Relaxed structures from a DFT study of the reaction Si-H* + Si(nPr)Cl3 → Si-Si(nPr)Cl2* + HCl (ligand exchange on a hydrogen-ended surface) on Si(100)-(2×1), with one H on each dimer atom

They can include metastable forms and reference structures, such as a clean host or a free molecule. Learned potentials proposed many of the starting structures, and made any amorphous part.

A slab (C3Cl3H31Si57), relaxed in r2SCAN+rVV10 with the first 32 atoms held:
94
Lattice="10.8715 0 0 0 10.8715 0 0 0 30" pbc="T T F"
H 0.806 0.806 6.005
H 6.239 0.804 6
H 1.912 1.912 6.005
H 7.35 1.914 6
H 3.524 3.524 6.005
H 8.957 3.522 6
H 4.63 4.63 6.005
H 10.068 4.632 6
H 0.804 6.239 6
H 6.242 6.242 6.005
H 7.348 7.348 6.005
H 1.914 7.35 6
H 3.522 8.957 6
H 8.959 8.959 6.005
H 4.632 10.068 6
H 10.066 10.066 6.005
Si 0 0 6.928
Si 5.436 0 6.928
Si 2.718 2.718 6.928
Si 8.154 2.718 6.928
Si 0 5.436 6.928
Si 5.436 5.436 6.928
Si 2.718 8.154 6.928
Si 8.154 8.154 6.928
Si 4.077 1.359 8.287
Si 9.513 1.359 8.287
Si 1.359 4.077 8.287
Si 6.795 4.077 8.287
Si 4.077 6.795 8.287
Si 9.513 6.795 8.287
Si 1.359 9.513 8.287
Si 6.795 9.513 8.287
Si 8.131 0.023 9.644
Si 5.46 2.695 9.642
Si 10.849 2.741 9.644
Si 8.177 5.412 9.643
Si 2.694 5.459 9.643
Si 0.023 8.131 9.643
Si 5.413 8.177 9.644
Si 2.74 10.848 9.643
Si 1.359 1.359 10.919
Si 4.078 4.077 10.914
Si 6.796 6.794 10.917
Si 9.513 9.512 10.918
Si 6.796 1.36 11.083
Si 9.513 4.078 11.086
Si 1.357 6.795 11.084
Si 4.075 9.512 11.084
Si 10.87 0 12.235
Si 2.723 2.717 12.23
Si 5.434 5.436 12.231
Si 8.156 8.15 12.233
Si 5.436 0.001 12.481
Si 8.154 2.719 12.486
Si -0.001 5.438 12.488
Si 2.714 8.153 12.484
Si 9.587 1.282 13.728
Si 4.004 1.435 13.725
Si 1.441 4.002 13.719
Si 6.715 4.154 13.723
Si 4.15 6.718 13.723
Si 9.437 6.873 13.735
Si 6.872 9.437 13.717
Si 1.28 9.588 13.727
Si 2.216 0.502 14.943
Si 0.519 2.206 14.929
Si 4.931 3.223 14.946
Si 3.228 4.926 14.944
Si 7.633 5.95 14.938
Si 5.936 7.655 14.938
Si 8.654 10.364 14.944
Si 10.362 8.667 14.953
H 2.587 0.132 16.341
H 0.166 2.589 16.323
H 5.312 2.849 16.341
H 2.851 5.302 16.339
H 7.986 5.577 16.338
H 5.563 8.03 16.334
H 10.744 8.297 16.348
H 8.252 10.736 16.329
H 10.704 5.234 16.731
H 9.05 3.337 17.268
C 10.716 5.462 17.802
H 0.8 5.937 18.031
H 9.924 6.19 17.991
C 9.163 3.533 18.342
H 0.453 3.494 18.426
Cl 10.287 0.544 18.628
H 8.337 4.197 18.619
C 10.513 4.2 18.629
Cl 7.038 1.189 18.78
Si 8.894 1.926 19.209
H 10.577 4.44 19.694
Cl 9.045 2.152 21.231

A slab (C3Cl3H31Si57), relaxed in r2SCAN+rVV10 with the first 32 atoms held:
94
Lattice="10.8715 0 0 0 10.8715 0 0 0 30" pbc="T T F"
H 0.806 0.806 6.005
H 6.239 0.804 6
H 1.912 1.912 6.005
H 7.35 1.914 6
H 3.524 3.524 6.005
H 8.957 3.522 6
H 4.63 4.63 6.005
H 10.068 4.632 6
H 0.804 6.239 6
H 6.242 6.242 6.005
H 7.348 7.348 6.005
H 1.914 7.35 6
H 3.522 8.957 6
H 8.959 8.959 6.005
H 4.632 10.068 6
H 10.066 10.066 6.005
Si 0 0 6.928
Si 5.436 0 6.928
Si 2.718 2.718 6.928
Si 8.154 2.718 6.928
Si 0 5.436 6.928
Si 5.436 5.436 6.928
Si 2.718 8.154 6.928
Si 8.154 8.154 6.928
Si 4.077 1.359 8.287
Si 9.513 1.359 8.287
Si 1.359 4.077 8.287
Si 6.795 4.077 8.287
Si 4.077 6.795 8.287
Si 9.513 6.795 8.287
Si 1.359 9.513 8.287
Si 6.795 9.513 8.287
Si 8.13 0.023 9.644
Si 5.458 2.695 9.644
Si 10.849 2.741 9.643
Si 8.177 5.413 9.642
Si 2.694 5.458 9.644
Si 0.023 8.13 9.643
Si 5.413 8.178 9.643
Si 2.743 10.849 9.642
Si 1.363 1.36 10.916
Si 4.075 4.075 10.919
Si 6.795 6.796 10.916
Si 9.511 9.511 10.917
Si 6.794 1.359 11.085
Si 9.512 4.077 11.082
Si 1.358 6.793 11.084
Si 4.079 9.515 11.084
Si 2.719 2.715 12.24
Si 5.435 5.437 12.229
Si 8.151 8.154 12.235
Si 0.004 10.87 12.227
Si 5.436 0.002 12.49
Si 8.153 2.719 12.483
Si 10.869 5.433 12.485
Si 2.719 8.155 12.48
Si 9.593 1.282 13.715
Si 4.004 1.436 13.738
Si 1.432 3.999 13.729
Si 6.717 4.156 13.722
Si 4.153 6.721 13.72
Si 9.435 6.869 13.725
Si 6.869 9.437 13.73
Si 1.285 9.587 13.72
Si 2.213 0.499 14.947
Si 0.51 2.201 14.942
Si 4.924 3.239 14.944
Si 3.22 4.938 14.94
Si 7.639 5.947 14.94
Si 5.937 7.648 14.947
Si 10.372 8.656 14.939
Si 8.674 10.358 14.926
H 2.575 0.118 16.344
H 0.13 2.559 16.341
H 5.297 2.891 16.345
H 2.846 5.317 16.335
H 8.006 5.569 16.336
H 5.556 8.012 16.342
H 10.745 8.285 16.337
H 8.323 10.737 16.321
H 8.12 2.194 17.161
H 9.818 4.225 17.515
Cl 5.582 0.154 17.663
C 7.863 2.374 18.212
H 7.1 3.163 18.212
C 9.586 4.201 18.582
H 8.824 4.959 18.772
Si 7.048 0.866 18.902
H 9.895 2.085 18.869
C 9.098 2.821 19.005
H 10.487 4.484 19.128
Cl 8.396 10.236 19.226
H 8.87 2.831 20.075
Cl 6.18 1.315 20.695

A slab (C3Cl3H31Si57), relaxed in r2SCAN+rVV10 with the first 32 atoms held:
94
Lattice="10.8715 0 0 0 10.8715 0 0 0 30" pbc="T T F"
H 0.806 0.806 6.005
H 6.239 0.804 6
H 1.912 1.912 6.005
H 7.35 1.914 6
H 3.524 3.524 6.005
H 8.957 3.522 6
H 4.63 4.63 6.005
H 10.068 4.632 6
H 0.804 6.239 6
H 6.242 6.242 6.005
H 7.348 7.348 6.005
H 1.914 7.35 6
H 3.522 8.957 6
H 8.959 8.959 6.005
H 4.632 10.068 6
H 10.066 10.066 6.005
Si 0 0 6.928
Si 5.436 0 6.928
Si 2.718 2.718 6.928
Si 8.154 2.718 6.928
Si 0 5.436 6.928
Si 5.436 5.436 6.928
Si 2.718 8.154 6.928
Si 8.154 8.154 6.928
Si 4.077 1.359 8.287
Si 9.513 1.359 8.287
Si 1.359 4.077 8.287
Si 6.795 4.077 8.287
Si 4.077 6.795 8.287
Si 9.513 6.795 8.287
Si 1.359 9.513 8.287
Si 6.795 9.513 8.287
Si 8.131 0.023 9.644
Si 5.461 2.694 9.643
Si 10.849 2.74 9.644
Si 8.177 5.41 9.641
Si 2.695 5.459 9.644
Si 0.023 8.132 9.644
Si 5.412 8.178 9.643
Si 2.739 10.849 9.643
Si 1.358 1.358 10.92
Si 4.079 4.076 10.916
Si 6.794 6.791 10.912
Si 9.514 9.515 10.92
Si 6.795 1.359 11.086
Si 9.511 4.075 11.084
Si 1.359 6.797 11.083
Si 4.075 9.515 11.083
Si 10.869 0.005 12.241
Si 2.724 2.715 12.231
Si 5.437 5.436 12.232
Si 8.154 8.147 12.225
Si 5.432 0.002 12.484
Si 8.153 2.717 12.49
Si 0 5.435 12.479
Si 2.716 8.158 12.486
Si 9.589 1.289 13.741
Si 4.001 1.435 13.734
Si 1.437 4 13.712
Si 6.717 4.155 13.727
Si 4.152 6.72 13.721
Si 9.437 6.869 13.721
Si 6.868 9.43 13.71
Si 1.282 9.593 13.731
Si 0.513 2.224 14.949
Si 4.922 3.236 14.944
Si 3.217 4.934 14.936
Si 7.649 5.942 14.944
Si 5.946 7.644 14.937
Si 10.363 8.656 14.944
Si 8.657 10.351 14.924
Si 2.207 0.512 14.953
H 2.584 0.129 16.346
H 0.158 2.641 16.334
H 5.291 2.885 16.345
H 2.837 5.311 16.33
H 8.025 5.572 16.341
H 5.571 8.019 16.334
H 10.731 8.277 16.341
H 8.236 10.699 16.308
H 5.816 0.948 17.522
H 5.337 10.128 17.643
Cl 8.202 2.49 17.704
C 5.369 0.205 18.184
Cl 10.623 0.311 18.372
H 4.341 0.513 18.382
H 7.7 9.847 18.385
Si 8.821 1.043 19.013
C 7.623 10.525 19.24
C 6.157 0.059 19.479
H 6.108 0.989 20.055
H 8.025 9.978 20.101
H 5.683 10.169 20.104
Cl 9.119 1.976 20.807

A slab (C3Cl3H31Si57), relaxed in r2SCAN+rVV10 with the first 32 atoms held:
94
Lattice="10.8715 0 0 0 10.8715 0 0 0 30" pbc="T T F"
H 0.806 0.806 6.006
H 6.239 0.804 6
H 1.912 1.912 6.006
H 7.35 1.914 6
H 3.524 3.524 6.006
H 8.957 3.522 6
H 4.63 4.63 6.006
H 10.068 4.632 6
H 0.804 6.239 6
H 6.242 6.242 6.006
H 7.348 7.348 6.006
H 1.914 7.35 6
H 3.522 8.957 6
H 8.959 8.959 6.006
H 4.632 10.068 6
H 10.066 10.066 6.006
Si 0 0 6.928
Si 5.436 0 6.928
Si 2.718 2.718 6.928
Si 8.154 2.718 6.928
Si 0 5.436 6.928
Si 5.436 5.436 6.928
Si 2.718 8.154 6.928
Si 8.154 8.154 6.928
Si 4.077 1.359 8.287
Si 9.513 1.359 8.287
Si 1.359 4.077 8.287
Si 6.795 4.077 8.287
Si 4.077 6.795 8.287
Si 9.513 6.795 8.287
Si 1.359 9.513 8.287
Si 6.795 9.513 8.287
Si 8.131 0.024 9.644
Si 5.46 2.695 9.644
Si 10.847 2.741 9.644
Si 8.177 5.411 9.642
Si 2.696 5.459 9.644
Si 0.024 8.132 9.644
Si 5.412 8.177 9.643
Si 2.74 10.849 9.643
Si 1.358 1.359 10.917
Si 4.079 4.077 10.919
Si 6.794 6.79 10.914
Si 9.515 9.516 10.919
Si 6.797 1.362 11.086
Si 9.511 4.076 11.085
Si 1.359 6.795 11.084
Si 4.075 9.513 11.082
Si 0 0.005 12.239
Si 2.718 2.717 12.229
Si 5.438 5.435 12.238
Si 8.155 8.148 12.224
Si 5.434 0.003 12.48
Si 8.154 2.72 12.493
Si -0.001 5.434 12.483
Si 2.717 8.156 12.485
Si 9.592 1.29 13.737
Si 3.999 1.435 13.724
Si 1.435 3.998 13.719
Si 6.718 4.154 13.738
Si 4.152 6.721 13.725
Si 9.436 6.87 13.722
Si 6.87 9.432 13.707
Si 1.284 9.591 13.728
Si 2.213 0.508 14.948
Si 4.917 3.229 14.943
Si 3.218 4.932 14.94
Si 7.647 5.951 14.948
Si 5.944 7.652 14.939
Si 10.365 8.657 14.942
Si 8.661 10.353 14.919
Si 0.515 2.215 14.953
H 2.594 0.131 16.342
H 0.164 2.608 16.347
H 5.271 2.853 16.343
H 2.837 5.306 16.334
H 8.027 5.594 16.346
H 5.57 8.039 16.333
H 10.734 8.284 16.34
H 8.254 10.708 16.305
Cl 8.139 2.707 17.504
H 7.077 10.361 18.131
H 4.541 9.982 18.207
H 5.476 1.437 18.273
Cl 10.188 0.367 18.661
C 7.005 0.114 19.028
Si 8.405 1.317 18.983
C 5.616 0.756 19.118
C 4.508 10.582 19.118
H 3.525 0.179 19.176
H 7.182 10.321 19.882
H 5.551 1.368 20.022
H 4.609 9.903 19.968
Cl 8.539 2.326 20.753

A slab (C3Cl2H30Si57), relaxed in r2SCAN+rVV10 with the first 32 atoms held:
92
Lattice="10.8715 0 0 0 10.8715 0 0 0 30" pbc="T T F"
H 0.806 0.806 6.005
H 6.239 0.804 6
H 1.912 1.912 6.005
H 7.35 1.914 6
H 3.524 3.524 6.005
H 8.957 3.522 6
H 4.63 4.63 6.005
H 10.068 4.632 6
H 0.804 6.239 6
H 6.242 6.242 6.005
H 7.348 7.348 6.005
H 1.914 7.35 6
H 3.522 8.957 6
H 8.959 8.959 6.005
H 4.632 10.068 6
H 10.066 10.066 6.005
Si 0 0 6.928
Si 5.436 0 6.928
Si 2.718 2.718 6.928
Si 8.154 2.718 6.928
Si 0 5.436 6.928
Si 5.436 5.436 6.928
Si 2.718 8.154 6.928
Si 8.154 8.154 6.928
Si 4.077 1.359 8.287
Si 9.513 1.359 8.287
Si 1.359 4.077 8.287
Si 6.795 4.077 8.287
Si 4.077 6.795 8.287
Si 9.513 6.795 8.287
Si 1.359 9.513 8.287
Si 6.795 9.513 8.287
Si 8.13 0.023 9.645
Si 5.46 2.693 9.644
Si 10.848 2.741 9.644
Si 8.177 5.41 9.641
Si 2.695 5.458 9.643
Si 0.022 8.133 9.644
Si 5.413 8.179 9.643
Si 2.74 10.85 9.644
Si 1.358 1.361 10.92
Si 4.077 4.073 10.916
Si 6.795 6.791 10.91
Si 9.511 9.514 10.921
Si 6.795 1.358 11.088
Si 9.51 4.073 11.085
Si 1.358 6.795 11.081
Si 4.081 9.52 11.083
Si 10.866 0.006 12.238
Si 2.724 2.713 12.237
Si 5.435 5.435 12.225
Si 8.153 8.145 12.228
Si 5.438 0.004 12.496
Si 8.149 2.719 12.492
Si 10.868 5.434 12.48
Si 2.72 8.159 12.473
Si 9.586 1.288 13.742
Si 4.009 1.442 13.744
Si 1.434 4.003 13.714
Si 6.714 4.16 13.726
Si 4.153 6.726 13.708
Si 9.435 6.867 13.723
Si 6.871 9.422 13.719
Si 1.289 9.595 13.716
Si 2.217 0.504 14.948
Si 0.521 2.212 14.942
Si 4.915 3.256 14.947
Si 3.213 4.949 14.928
Si 7.642 5.947 14.944
Si 5.935 7.64 14.945
Si 10.384 8.652 14.933
Si 8.667 10.343 14.939
H 2.575 0.123 16.346
H 0.169 2.599 16.34
H 2.832 5.331 16.321
H 8.016 5.565 16.337
H 5.536 7.996 16.336
H 10.775 8.278 16.323
H 5.274 2.936 16.356
H 8.579 2.737 16.684
Cl 5.895 0.172 17.085
Si 7.935 10.678 17.138
C 8.366 2.574 17.748
H 7.287 2.709 17.862
H 9.827 0.998 18.068
C 8.742 1.144 18.148
Cl 8.178 8.873 18.124
H 8.81 4.625 18.318
H 10.187 3.528 18.442
C 9.107 3.61 18.584
H 8.486 0.965 19.199
H 8.901 3.466 19.647

A slab (C3Cl2H30Si57), relaxed in r2SCAN+rVV10 with the first 32 atoms held:
92
Lattice="10.8715 0 0 0 10.8715 0 0 0 30" pbc="T T F"
H 0.806 0.806 6.005
H 6.239 0.804 6
H 1.912 1.912 6.005
H 7.35 1.914 6
H 3.524 3.524 6.005
H 8.957 3.522 6
H 4.63 4.63 6.005
H 10.068 4.632 6
H 0.804 6.239 6
H 6.242 6.242 6.005
H 7.348 7.348 6.005
H 1.914 7.35 6
H 3.522 8.957 6
H 8.959 8.959 6.005
H 4.632 10.068 6
H 10.066 10.066 6.005
Si 0 0 6.928
Si 5.436 0 6.928
Si 2.718 2.718 6.928
Si 8.154 2.718 6.928
Si 0 5.436 6.928
Si 5.436 5.436 6.928
Si 2.718 8.154 6.928
Si 8.154 8.154 6.928
Si 4.077 1.359 8.287
Si 9.513 1.359 8.287
Si 1.359 4.077 8.287
Si 6.795 4.077 8.287
Si 4.077 6.795 8.287
Si 9.513 6.795 8.287
Si 1.359 9.513 8.287
Si 6.795 9.513 8.287
Si 8.131 0.023 9.644
Si 5.462 2.692 9.642
Si 10.847 2.742 9.644
Si 8.176 5.414 9.642
Si 2.696 5.459 9.643
Si 0.021 8.132 9.644
Si 5.411 8.177 9.645
Si 2.742 10.848 9.641
Si 1.362 1.359 10.913
Si 4.081 4.075 10.912
Si 6.793 6.793 10.919
Si 9.512 9.514 10.921
Si 6.797 1.358 11.086
Si 9.508 4.078 11.085
Si 1.358 6.796 11.082
Si 4.075 9.515 11.086
Si 0.005 0.001 12.231
Si 2.723 2.716 12.225
Si 5.44 5.427 12.233
Si 8.148 8.156 12.235
Si 5.434 0.003 12.487
Si 8.151 2.72 12.491
Si 10.868 5.439 12.481
Si 2.714 8.155 12.485
Si 9.601 1.291 13.718
Si 4.003 1.44 13.726
Si 1.437 4.002 13.707
Si 6.713 4.146 13.74
Si 4.153 6.715 13.712
Si 9.428 6.872 13.725
Si 6.859 9.433 13.73
Si 1.281 9.592 13.732
Si 2.22 0.509 14.944
Si 0.525 2.217 14.937
Si 3.216 4.935 14.932
Si 7.644 5.939 14.947
Si 5.936 7.633 14.944
Si 10.351 8.665 14.944
Si 8.648 10.383 14.933
Si 4.912 3.231 14.954
H 2.597 0.136 16.34
H 0.185 2.615 16.331
H 2.828 5.318 16.323
H 8.027 5.578 16.344
H 5.54 7.969 16.34
H 10.719 8.282 16.341
H 5.251 2.865 16.357
Si 8.034 0.264 17.073
Cl 8.165 2.334 17.107
H 0.039 10.692 17.265
Cl 6.049 10.695 17.449
C 10.57 0.001 18.293
H 10.656 1.08 18.449
H 9.012 9.362 18.388
C 9.102 10.455 18.434
H 0.575 9.052 19.075
H 1.653 10.45 19.138
C 0.616 10.129 19.254
H 8.7 10.761 19.405
H 0.321 10.306 20.291

A slab (C3Cl2H30Si57), relaxed in r2SCAN+rVV10 with the first 32 atoms held:
92
Lattice="10.8715 0 0 0 10.8715 0 0 0 30" pbc="T T F"
H 0.806 0.806 6.005
H 6.239 0.804 6
H 1.912 1.912 6.005
H 7.35 1.914 6
H 3.524 3.524 6.005
H 8.957 3.522 6
H 4.63 4.63 6.005
H 10.068 4.632 6
H 0.804 6.239 6
H 6.242 6.242 6.005
H 7.348 7.348 6.005
H 1.914 7.35 6
H 3.522 8.957 6
H 8.959 8.959 6.005
H 4.632 10.068 6
H 10.066 10.066 6.005
Si 0 0 6.928
Si 5.436 0 6.928
Si 2.718 2.718 6.928
Si 8.154 2.718 6.928
Si 0 5.436 6.928
Si 5.436 5.436 6.928
Si 2.718 8.154 6.928
Si 8.154 8.154 6.928
Si 4.077 1.359 8.287
Si 9.513 1.359 8.287
Si 1.359 4.077 8.287
Si 6.795 4.077 8.287
Si 4.077 6.795 8.287
Si 9.513 6.795 8.287
Si 1.359 9.513 8.287
Si 6.795 9.513 8.287
Si 8.13 0.023 9.643
Si 5.461 2.692 9.643
Si 10.849 2.741 9.645
Si 8.177 5.411 9.64
Si 2.695 5.458 9.643
Si 0.023 8.132 9.643
Si 5.411 8.179 9.644
Si 2.74 10.85 9.644
Si 1.361 1.359 10.922
Si 4.078 4.073 10.915
Si 6.795 6.792 10.91
Si 9.512 9.514 10.918
Si 6.792 1.355 11.086
Si 9.511 4.077 11.084
Si 1.36 6.798 11.082
Si 4.076 9.519 11.087
Si 10.869 0.002 12.237
Si 2.727 2.713 12.237
Si 5.435 5.436 12.225
Si 8.153 8.148 12.225
Si 5.434 0.002 12.496
Si 8.149 2.717 12.483
Si 0 5.44 12.48
Si 2.715 8.16 12.485
Si 9.584 1.287 13.728
Si 4.007 1.44 13.749
Si 1.437 4.005 13.711
Si 6.715 4.154 13.719
Si 4.155 6.723 13.714
Si 9.438 6.875 13.722
Si 6.868 9.42 13.716
Si 1.279 9.595 13.732
Si 0.512 2.22 14.934
Si 3.216 4.945 14.933
Si 7.653 5.936 14.934
Si 5.947 7.628 14.945
Si 8.648 10.36 14.939
Si 2.208 0.512 14.953
Si 4.921 3.252 14.95
Si 10.362 8.663 14.954
H 0.158 2.623 16.327
H 2.835 5.325 16.326
H 8.036 5.554 16.326
H 5.569 7.961 16.346
H 10.737 8.284 16.347
H 2.56 0.137 16.354
H 5.296 2.934 16.357
H 7.984 2.519 16.797
Cl 5.732 0.032 16.916
Si 7.804 0.119 17.037
C 8.241 1.832 17.616
H 9.331 1.878 17.717
H 7.602 4.407 18.511
Cl 8.368 9.61 18.466
H 6.478 2.192 18.808
C 7.563 2.278 18.914
C 7.929 3.71 19.285
H 9.01 3.823 19.397
H 7.849 1.598 19.722
H 7.46 4.008 20.224

A slab (C3Cl2H30Si57), relaxed in r2SCAN+rVV10 with the first 32 atoms held:
92
Lattice="10.8715 0 0 0 10.8715 0 0 0 30" pbc="T T F"
H 0.806 0.806 6.006
H 6.239 0.804 6
H 1.912 1.912 6.006
H 7.35 1.914 6
H 3.524 3.524 6.006
H 8.957 3.522 6
H 4.63 4.63 6.006
H 10.068 4.632 6
H 0.804 6.239 6
H 6.242 6.242 6.006
H 7.348 7.348 6.006
H 1.914 7.35 6
H 3.522 8.957 6
H 8.959 8.959 6.006
H 4.632 10.068 6
H 10.066 10.066 6.006
Si 0 0 6.928
Si 5.436 0 6.928
Si 2.718 2.718 6.928
Si 8.154 2.718 6.928
Si 0 5.436 6.928
Si 5.436 5.436 6.928
Si 2.718 8.154 6.928
Si 8.154 8.154 6.928
Si 4.077 1.359 8.287
Si 9.513 1.359 8.287
Si 1.359 4.077 8.287
Si 6.795 4.077 8.287
Si 4.077 6.795 8.287
Si 9.513 6.795 8.287
Si 1.359 9.513 8.287
Si 6.795 9.513 8.287
Si 8.13 0.024 9.645
Si 5.461 2.693 9.644
Si 10.847 2.741 9.643
Si 8.176 5.414 9.644
Si 2.696 5.459 9.643
Si 0.021 8.132 9.644
Si 5.413 8.177 9.644
Si 2.744 10.848 9.641
Si 1.363 1.359 10.911
Si 4.08 4.077 10.915
Si 6.793 6.796 10.92
Si 9.512 9.515 10.921
Si 6.796 1.359 11.088
Si 9.505 4.073 11.083
Si 1.359 6.797 11.081
Si 4.08 9.516 11.085
Si 0.008 0.001 12.228
Si 2.718 2.719 12.225
Si 5.441 5.429 12.236
Si 8.148 8.159 12.238
Si 5.435 0.005 12.493
Si 8.15 2.715 12.495
Si 10.866 5.434 12.473
Si 2.719 8.158 12.48
Si 9.603 1.283 13.719
Si 3.993 1.44 13.726
Si 1.428 4.001 13.708
Si 6.711 4.145 13.743
Si 4.151 6.719 13.714
Si 9.431 6.865 13.716
Si 6.866 9.439 13.743
Si 1.287 9.591 13.724
Si 2.206 0.513 14.944
Si 0.513 2.22 14.945
Si 4.897 3.24 14.947
Si 3.204 4.942 14.927
Si 7.651 5.936 14.947
Si 5.943 7.631 14.942
Si 10.373 8.642 14.933
Si 8.682 10.359 14.94
H 2.588 0.141 16.338
H 0.157 2.619 16.335
H 2.822 5.323 16.32
H 8.031 5.578 16.346
H 5.557 7.98 16.341
H 10.746 8.252 16.324
H 5.216 2.881 16.356
H 5.43 10.409 16.668
Si 8.347 0.224 17.137
Cl 7.977 2.264 17.077
C 5.579 10.641 17.731
H 5.426 0.848 17.826
H 7.17 9.206 18.088
C 7.01 10.29 18.149
Cl 10.152 10.858 18.123
H 3.529 10.157 18.272
H 4.662 8.815 18.46
C 4.547 9.896 18.568
H 7.178 10.565 19.197
H 4.662 10.138 19.627

A slab (C3Cl2H30Si57), relaxed in r2SCAN+rVV10 with the first 32 atoms held:
92
Lattice="10.8715 0 0 0 10.8715 0 0 0 30" pbc="T T F"
H 0.806 0.806 6.005
H 6.239 0.804 6
H 1.912 1.912 6.005
H 7.35 1.914 6
H 3.524 3.524 6.005
H 8.957 3.522 6
H 4.63 4.63 6.005
H 10.068 4.632 6
H 0.804 6.239 6
H 6.242 6.242 6.005
H 7.348 7.348 6.005
H 1.914 7.35 6
H 3.522 8.957 6
H 8.959 8.959 6.005
H 4.632 10.068 6
H 10.066 10.066 6.005
Si 0 0 6.928
Si 5.436 0 6.928
Si 2.718 2.718 6.928
Si 8.154 2.718 6.928
Si 0 5.436 6.928
Si 5.436 5.436 6.928
Si 2.718 8.154 6.928
Si 8.154 8.154 6.928
Si 4.077 1.359 8.287
Si 9.513 1.359 8.287
Si 1.359 4.077 8.287
Si 6.795 4.077 8.287
Si 4.077 6.795 8.287
Si 9.513 6.795 8.287
Si 1.359 9.513 8.287
Si 6.795 9.513 8.287
Si 8.131 0.022 9.645
Si 5.463 2.691 9.641
Si 10.849 2.741 9.641
Si 8.177 5.411 9.643
Si 2.694 5.459 9.642
Si 0.019 8.134 9.645
Si 5.414 8.179 9.64
Si 2.741 10.848 9.644
Si 1.355 1.358 10.918
Si 4.079 4.073 10.91
Si 6.796 6.797 10.911
Si 9.507 9.514 10.926
Si 6.796 1.356 11.09
Si 9.512 4.07 11.082
Si 1.355 6.797 11.08
Si 4.084 9.516 11.083
Si 10.864 0.009 12.241
Si 2.724 2.715 12.226
Si 5.436 5.436 12.218
Si 8.149 8.149 12.241
Si 8.154 2.714 12.494
Si 10.867 5.433 12.477
Si 2.719 8.158 12.472
Si 5.44 10.87 12.497
Si 4 1.435 13.732
Si 1.438 4.001 13.706
Si 6.718 4.164 13.714
Si 4.151 6.719 13.705
Si 9.431 6.859 13.726
Si 6.867 9.424 13.746
Si 1.289 9.596 13.712
Si 9.591 1.287 13.755
Si 2.205 0.51 14.948
Si 4.925 3.243 14.927
Si 3.218 4.938 14.928
Si 10.389 8.642 14.923
Si 0.518 2.231 14.951
Si 7.638 5.941 14.955
Si 5.924 7.633 14.951
Si 8.675 10.34 14.959
H 2.576 0.11 16.336
H 0.165 2.665 16.331
H 5.316 2.898 16.324
H 2.843 5.315 16.324
H 8.009 5.543 16.345
H 5.494 7.997 16.329
H 10.782 8.274 16.313
H 5.336 0.389 16.66
Si 8.347 10.562 17.266
H 7.143 1.783 17.635
C 5.571 0.28 17.726
H 5.489 10.084 17.947
Cl 10.153 0.335 18.046
C 7.003 0.755 17.99
Cl 8.046 8.634 17.974
H 3.537 0.721 18.362
H 4.613 2.122 18.368
C 4.557 1.049 18.566
H 7.198 0.775 19.069
H 4.752 0.899 19.63
